Relaxed structures from a DFT study of these cases:
- HfCl4 adsorbed on a full inhibitor layer of acetylacetone (enol) (bound by Hacac + OH* → C5H7O2* + H2O; 2.8 per nm²) on wurtzite CoO(0001) with 5.7 bridging OH per nm² (a model of cobalt's native oxide)
- the reaction HfCl4 → HfCl3* + Cl* at a full inhibitor layer of acetylacetone (enol) (bound by Hacac + OH* → C5H7O2* + H2O; 2.8 per nm²) on wurtzite CoO(0001) with 5.7 bridging OH per nm² (a model of cobalt's native oxide)
- the reaction [C5H7O2]* + HfCl4 → Cl* + [C5H7O2]HfCl3* at a full inhibitor layer of acetylacetone (enol) (bound by Hacac + OH* → C5H7O2* + H2O; 2.8 per nm²) on wurtzite CoO(0001) with 5.7 bridging OH per nm² (a model of cobalt's native oxide)
- the reaction O-H* + HfCl4 → O-HfCl3* + HCl at a full inhibitor layer of acetylacetone (enol) (bound by Hacac + OH* → C5H7O2* + H2O; 2.8 per nm²) on wurtzite CoO(0001) with 5.7 bridging OH per nm² (a model of cobalt's native oxide)
- HfCl4 adsorbed on a full inhibitor layer of acetylacetone (enol) (bound by Hacac + OH* → C5H7O2* + H2O; 2.8 per nm²), less one molecule per cell, on wurtzite CoO(0001) with 5.7 bridging OH per nm² (a model of cobalt's native oxide)
- the reaction HfCl4 → HfCl3* + Cl* at a full inhibitor layer of acetylacetone (enol) (bound by Hacac + OH* → C5H7O2* + H2O; 2.8 per nm²), less one molecule per cell, on wurtzite CoO(0001) with 5.7 bridging OH per nm² (a model of cobalt's native oxide)
- the reaction O-H* + HfCl4 → O-HfCl3* + HCl at a full inhibitor layer of acetylacetone (enol) (bound by Hacac + OH* → C5H7O2* + H2O; 2.8 per nm²), less one molecule per cell, on wurtzite CoO(0001) with 5.7 bridging OH per nm² (a model of cobalt's native oxide)
- the reaction [C5H7O2]* + HfCl4 → Cl* + [C5H7O2]HfCl3* at a full inhibitor layer of acetylacetone (enol) (bound by Hacac + OH* → C5H7O2* + H2O; 2.8 per nm²), less one molecule per cell, on wurtzite CoO(0001) with 5.7 bridging OH per nm² (a model of cobalt's native oxide)

They can include metastable forms and reference structures, such as a clean host or a free molecule. Learned potentials proposed many of the starting structures, and made any amorphous part.

A slab (C15Cl4Co48H34HfO59), relaxed in r2SCAN+rVV10 with the first 40 atoms held:
161
Lattice="12.7368 0 0 -6.3684 11.0304 0 0 0 25" pbc="T T F"
H 1.754 0.906 6.001
H 8.122 0.905 6.001
H 0.161 3.662 6
H 6.529 3.664 6.001
H -1.429 6.42 6.001
H 4.937 6.42 6.001
H -3.023 9.176 6.001
H 3.343 9.177 6.001
O 1.616 0.841 6.953
O 7.983 0.842 6.953
O 4.662 0.851 7.036
O 11.029 0.853 7.035
O 0.023 3.599 6.952
O 3.07 3.609 7.035
O 6.391 3.6 6.953
O 9.437 3.61 7.036
O -1.568 6.356 6.953
O 1.477 6.366 7.035
O 4.799 6.357 6.953
O 7.845 6.368 7.035
O -3.161 9.113 6.953
O -0.115 9.124 7.035
O 3.206 9.114 6.953
O 6.253 9.125 7.036
Co -0.131 1.685 7.573
Co 6.237 1.686 7.574
Co -1.722 4.443 7.574
Co 4.645 4.444 7.574
Co -3.314 7.199 7.574
Co 3.053 7.201 7.574
Co -4.906 9.958 7.574
Co 1.461 9.959 7.574
Co 3.227 1.888 7.74
Co 9.595 1.89 7.74
Co 1.635 4.645 7.739
Co 8.002 4.647 7.74
Co 0.044 7.403 7.741
Co 6.411 7.405 7.739
Co -1.549 10.16 7.74
Co 4.818 10.162 7.739
O -0.02 1.836 9.534
O 6.387 1.82 9.539
O 4.717 4.55 9.514
O -1.67 4.597 9.526
O -3.275 7.359 9.534
O 3.133 7.357 9.523
O -4.813 10.12 9.531
O 1.528 10.13 9.519
O 3.199 1.801 9.692
O 9.549 1.872 9.712
O 1.567 4.606 9.673
O 7.92 4.605 9.701
O 0.012 7.316 9.677
O 6.327 7.354 9.676
O -1.637 10.089 9.685
O 4.713 10.154 9.671
Co -1.663 6.444 10.141
Co 1.55 0.912 10.228
Co -0.068 3.691 10.185
Co 6.295 3.658 10.216
Co 4.698 6.388 10.153
Co -3.261 9.174 10.235
Co 3.096 9.193 10.189
Co 6.317 9.228 10.244
Co 4.82 0.91 10.308
Co 7.957 0.895 10.279
Co 3.146 3.67 10.311
Co -0.012 9.177 10.28
Co 11.147 0.959 10.367
Co 9.522 3.713 10.4
Co 1.607 6.431 10.389
Co 7.912 6.45 10.359
O -0.069 3.695 12.105
O 4.764 6.243 12.066
O -1.662 6.506 12.067
O 3.132 9.136 12.103
O 8.104 0.768 12.226
O 1.647 0.868 12.2
O 3.049 3.592 12.242
O 6.242 3.59 12.16
O -3.232 9.139 12.204
O -0.045 9.127 12.214
O 6.283 9.234 12.186
O 4.918 0.869 12.291
O 11.187 0.925 12.333
O 1.675 6.418 12.34
O 7.839 6.488 12.344
O 9.457 3.804 12.365
Co 0.066 1.883 12.718
Co 3.289 1.777 12.832
Co 6.542 1.785 12.757
Co -1.595 4.711 12.816
Co 3.297 7.338 12.785
Co 6.162 7.371 12.812
Co -4.82 10.064 12.752
Co 7.757 4.619 12.914
Co -3.213 7.308 12.864
Co -0.026 7.283 12.918
Co -1.614 10.038 12.855
Co 4.653 4.491 12.95
Co 1.591 9.986 12.993
Co 4.662 10.072 12.954
Co 9.572 1.861 13.092
Co 1.497 4.553 13.131
O -0.174 5.516 14.076
O 4.717 8.117 14.056
O 7.802 2.408 14.229
O 6.167 5.118 14.34
O 3.216 10.685 14.347
O 0.959 2.763 14.421
O 3.288 4.978 14.422
O 1.026 8.85 14.57
O 10.577 2.712 14.667
O 3.213 1.639 14.803
H 1.804 2.325 14.776
O -2.024 10.051 14.825
H -0.594 5.81 14.894
H 4.682 7.934 15
H 0.338 2.902 15.148
Cl -2.637 7.054 15.083
H -2.028 9.1 15.064
Cl -5.122 9.726 15.065
C 7.747 2.464 15.517
H 5.617 2.581 15.561
C 5.992 5.486 15.561
C 3.309 10.442 15.607
H 11.489 0.557 15.689
C 3.496 5.202 15.663
C 10.164 2.985 15.838
C 1.306 8.959 15.812
Hf 3.062 0.173 15.947
H 1.414 5.393 16.048
H 7.469 6.93 15.991
H 6.307 1.053 16.094
C 6.436 2.141 16.135
H 8.053 5.287 16.083
C 4.749 5.521 16.204
C 8.849 2.791 16.299
H -0.99 4.313 16.324
C 7.199 5.921 16.319
H 0.083 7.284 16.325
C 2.361 9.72 16.333
C 4.538 10.918 16.319
C 2.316 5.078 16.573
H 5.174 10.067 16.575
C -1.55 3.507 16.804
H 2.195 4.02 16.841
C 0.423 8.219 16.767
H -0.465 8.831 16.955
H -0.84 2.712 17.059
H 6.368 2.438 17.179
H 10.652 0.387 17.255
Cl 1.291 1.182 17.338
H 4.767 5.757 17.26
H 8.673 2.928 17.357
H 7.029 5.941 17.394
H 2.51 9.671 17.404
H 2.44 5.644 17.495
H -1.992 3.885 17.723
H 0.909 8.034 17.724
Cl -1.885 11.014 17.871

A slab (C15Cl3Co48H33HfO59), relaxed in r2SCAN+rVV10 with the first 40 atoms held:
159
Lattice="12.7368 0 0 -6.3684 11.0304 0 0 0 25" pbc="T T F"
H 1.754 0.906 6.001
H 8.122 0.905 6.001
H 0.161 3.662 6
H 6.529 3.664 6.001
H -1.429 6.42 6.001
H 4.937 6.42 6.001
H -3.023 9.176 6.001
H 3.343 9.177 6.001
O 1.616 0.841 6.953
O 7.983 0.842 6.953
O 4.662 0.851 7.036
O 11.029 0.853 7.035
O 0.023 3.599 6.952
O 3.07 3.609 7.035
O 6.391 3.6 6.953
O 9.437 3.61 7.036
O -1.568 6.356 6.953
O 1.477 6.366 7.035
O 4.799 6.357 6.953
O 7.845 6.368 7.035
O -3.161 9.113 6.953
O -0.115 9.124 7.035
O 3.206 9.114 6.953
O 6.253 9.125 7.036
Co -0.131 1.685 7.573
Co 6.237 1.686 7.574
Co -1.722 4.443 7.574
Co 4.645 4.444 7.574
Co -3.314 7.199 7.574
Co 3.053 7.201 7.574
Co -4.906 9.958 7.574
Co 1.461 9.959 7.574
Co 3.227 1.888 7.74
Co 9.595 1.89 7.74
Co 1.635 4.645 7.739
Co 8.002 4.647 7.74
Co 0.044 7.403 7.741
Co 6.411 7.405 7.739
Co -1.549 10.16 7.74
Co 4.818 10.162 7.739
O 6.372 1.807 9.54
O -0.044 1.879 9.536
O -1.649 4.587 9.54
O 4.781 4.579 9.494
O 3.112 7.317 9.536
O -3.247 7.378 9.534
O -4.808 10.095 9.511
O 1.522 10.106 9.524
O 3.169 1.789 9.671
O 9.52 1.862 9.712
O 1.538 4.602 9.684
O 7.95 4.626 9.699
O 0.018 7.293 9.694
O 6.344 7.356 9.672
O -1.595 10.109 9.698
O 4.692 10.156 9.667
Co 1.508 0.895 10.167
Co 3.177 3.685 10.177
Co 6.338 3.65 10.189
Co -1.663 6.432 10.177
Co 4.716 6.407 10.162
Co -3.24 9.199 10.229
Co 3.092 9.165 10.182
Co 6.311 9.233 10.224
Co 4.792 0.935 10.324
Co 7.936 0.871 10.279
Co -0.077 3.696 10.292
Co -0.003 9.147 10.314
Co 11.138 0.968 10.354
Co 9.538 3.707 10.396
Co 1.6 6.409 10.445
Co 7.938 6.476 10.357
O 1.564 0.763 12.101
O 3.219 3.633 12.09
O 6.356 3.558 12.129
O 4.809 6.262 12.068
O -1.726 6.475 12.105
O 3.122 9.079 12.096
O 6.258 9.245 12.148
O 8.042 0.724 12.23
O -0.042 3.723 12.246
O -3.175 9.253 12.188
O 4.792 1.002 12.319
O 11.2 0.96 12.31
O 7.878 6.541 12.346
O -0.032 9.061 12.267
O 9.474 3.784 12.357
O 1.639 6.346 12.446
Co 3.071 1.833 12.738
Co 6.516 1.777 12.812
Co 0.098 1.856 12.845
Co 7.825 4.659 12.842
Co 3.3 7.289 12.816
Co 6.193 7.414 12.844
Co -4.854 10.028 12.838
Co -1.55 10.135 12.751
Co 4.784 4.483 12.885
Co -3.222 7.426 12.884
Co 4.655 10.084 12.866
Co 9.541 1.811 13.05
Co 1.657 4.432 13.037
Co -1.606 4.701 12.953
Co -0.074 7.201 12.958
Co 1.617 9.946 13.021
O 1.606 2.566 14.066
O 4.702 8.073 14.061
O 7.861 2.237 14.336
O 6.315 5.024 14.28
O 3.321 10.688 14.313
O 3.468 4.902 14.385
O -0.707 5.877 14.375
O 10.693 2.709 14.496
O -4.997 9.278 14.617
O 1.193 8.861 14.652
O -2.725 7.758 14.806
H 1.752 2.205 14.955
H -0.112 5.484 15.022
H -1.973 7.171 15.009
H 4.724 7.914 15.009
Cl -1.44 10.602 15.052
C 6.178 5.447 15.483
H 11.625 0.66 15.637
C 7.934 2.405 15.608
C 3.68 5.259 15.594
H 7.842 6.713 15.635
C 3.535 10.417 15.554
C 10.398 2.895 15.719
Hf -3.537 9.423 15.75
H 5.806 2.519 15.78
C 1.501 9.016 15.876
H 5.592 9.993 15.853
H 1.786 6.108 15.978
H 8.167 5.069 16.132
C 4.939 5.547 16.134
C 4.875 10.785 16.109
H -0.267 3.155 16.155
C 7.42 5.865 16.182
C 9.122 2.709 16.279
C 2.609 9.741 16.35
C 6.67 2.259 16.393
C 2.456 5.382 16.448
H 0.018 7.565 16.409
H 1.942 4.416 16.471
Cl 2.169 0.635 16.618
C -1.231 3.368 16.619
H 6.553 1.21 16.683
H -1.329 4.448 16.767
C 0.601 8.354 16.884
H 4.964 5.863 17.168
H 7.258 6.161 17.214
H 4.867 10.895 17.192
H 6.681 2.862 17.299
H 9.042 2.855 17.349
H -0.103 9.102 17.26
H 2.814 9.686 17.411
H 2.674 5.7 17.465
H -1.279 2.897 17.601
H 1.151 7.962 17.739
Cl -3.699 8.369 17.881

A slab (C15Cl4Co48H34HfO59), relaxed in r2SCAN+rVV10 with the first 40 atoms held:
161
Lattice="12.7368 0 0 -6.3684 11.0304 0 0 0 25" pbc="T T F"
H 1.754 0.906 6
H 8.122 0.905 6.001
H 0.161 3.662 6
H 6.529 3.664 6.001
H -1.429 6.42 6.001
H 4.937 6.42 6
H -3.023 9.176 6.001
H 3.343 9.177 6.001
O 1.616 0.841 6.953
O 7.983 0.842 6.953
O 4.662 0.851 7.036
O 11.029 0.853 7.035
O 0.023 3.599 6.952
O 3.07 3.609 7.035
O 6.391 3.6 6.953
O 9.437 3.61 7.036
O -1.568 6.356 6.953
O 1.477 6.366 7.035
O 4.799 6.357 6.953
O 7.845 6.368 7.035
O -3.161 9.113 6.953
O -0.115 9.124 7.035
O 3.206 9.114 6.953
O 6.253 9.125 7.036
Co -0.131 1.685 7.573
Co 6.237 1.686 7.574
Co -1.722 4.443 7.574
Co 4.645 4.444 7.574
Co -3.314 7.199 7.574
Co 3.053 7.201 7.574
Co -4.906 9.958 7.574
Co 1.461 9.959 7.574
Co 3.227 1.888 7.74
Co 9.595 1.89 7.74
Co 1.635 4.645 7.739
Co 8.002 4.647 7.74
Co 0.044 7.403 7.741
Co 6.411 7.405 7.739
Co -1.549 10.16 7.74
Co 4.818 10.162 7.739
O 6.328 1.807 9.544
O 4.751 4.556 9.512
O 3.178 7.384 9.525
O 1.553 10.109 9.519
O -4.843 10.156 9.51
O -0.069 1.824 9.563
O -1.645 4.563 9.554
O -3.216 7.348 9.556
O 3.207 1.76 9.682
O 9.54 1.835 9.686
O 1.48 4.575 9.663
O 7.875 4.626 9.682
O -0.068 7.288 9.68
O 6.328 7.324 9.675
O -1.644 10.075 9.671
O 4.689 10.172 9.673
Co 3.127 3.658 10.14
Co 1.517 0.935 10.243
Co 7.923 0.901 10.229
Co 6.303 3.622 10.249
Co 1.602 6.441 10.229
Co 4.707 6.379 10.194
Co -3.296 9.199 10.203
Co -0.015 9.174 10.224
Co 6.298 9.225 10.186
Co -0.096 3.621 10.316
Co 9.477 3.687 10.287
Co -1.68 6.372 10.287
Co 3.117 9.208 10.275
Co 4.804 0.86 10.374
Co 7.941 6.466 10.351
Co 11.111 0.948 10.459
O 3.039 3.643 12.066
O 4.791 6.169 12.135
O 6.23 9.162 12.095
O -3.348 9.339 12.14
O 8.009 0.861 12.152
O 1.647 0.986 12.195
O 6.331 3.559 12.205
O 9.317 3.763 12.221
O 1.7 6.482 12.174
O -0.01 9.13 12.153
O 3.145 9.177 12.21
O -0.026 3.586 12.293
O -1.602 6.295 12.282
O 7.964 6.581 12.341
O 4.885 0.784 12.363
O 11.088 0.986 12.4
Co 3.277 1.828 12.684
Co 0.039 7.296 12.742
Co -4.97 10.162 12.744
Co -1.685 4.431 12.791
Co 4.68 4.386 12.778
Co 1.537 4.627 12.82
Co 3.342 7.346 12.764
Co 6.223 7.368 12.772
Co -3.107 7.507 12.78
Co 7.766 4.704 12.874
Co 1.552 10.075 12.902
Co 6.484 1.748 12.982
Co 9.454 1.881 13.04
Co -1.608 9.934 13.014
Co 0.031 1.746 13.127
Co 4.735 10.052 13.186
O 4.769 8.006 14.098
O 6.45 10.794 14.104
O -2.151 8.456 14.218
O 10.609 3.162 14.387
O 0.229 10.434 14.425
O 3.067 10.68 14.402
O 7.893 2.21 14.464
Cl 4.34 2.82 14.598
O 1.957 5.116 14.633
O 6.83 5.173 14.625
H 1.086 6.333 14.831
O 0.455 7.152 14.774
H -1.499 7.986 14.752
H 9.28 5.787 14.895
H 4.766 7.624 14.981
H -6.069 10.972 15.023
H 0.927 7.876 15.208
H -4.07 7.398 15.297
Cl 1.078 2.278 15.381
C 10.336 3.447 15.611
C 7.259 5.83 15.62
C 8.666 6.346 15.605
C 8.016 2.498 15.709
H -0.899 4.971 15.69
C 0.417 10.307 15.685
C 2.924 10.475 15.658
H 4.868 9.736 16.109
H -1.656 10.662 16.087
H 6.104 1.662 16.22
Hf 2.647 4.195 16.161
C 9.186 3.016 16.275
O 4.35 5.351 16.273
C 1.686 10.267 16.284
H 11.025 0.428 16.388
C -1.424 4.288 16.36
C 4.17 10.485 16.493
C 6.83 2.366 16.606
H -3.611 6.304 16.591
C -0.8 10.177 16.555
H 6.322 3.332 16.671
H -1.049 9.119 16.679
H -0.666 3.637 16.798
C 6.512 6.148 16.781
C 5.191 5.868 17.104
H -1.889 4.846 17.171
H 9.129 3.256 17.329
H 1.703 10.135 17.358
H 3.969 10.296 17.545
H -0.633 10.597 17.546
H 7.131 2.085 17.615
H 7.076 6.645 17.559
Cl 1.369 5.471 17.726
Cl 3.489 2.614 17.874
H 3.81 6.829 18.41
C 4.688 6.183 18.475
H 4.346 5.253 18.938
H 5.45 6.647 19.097
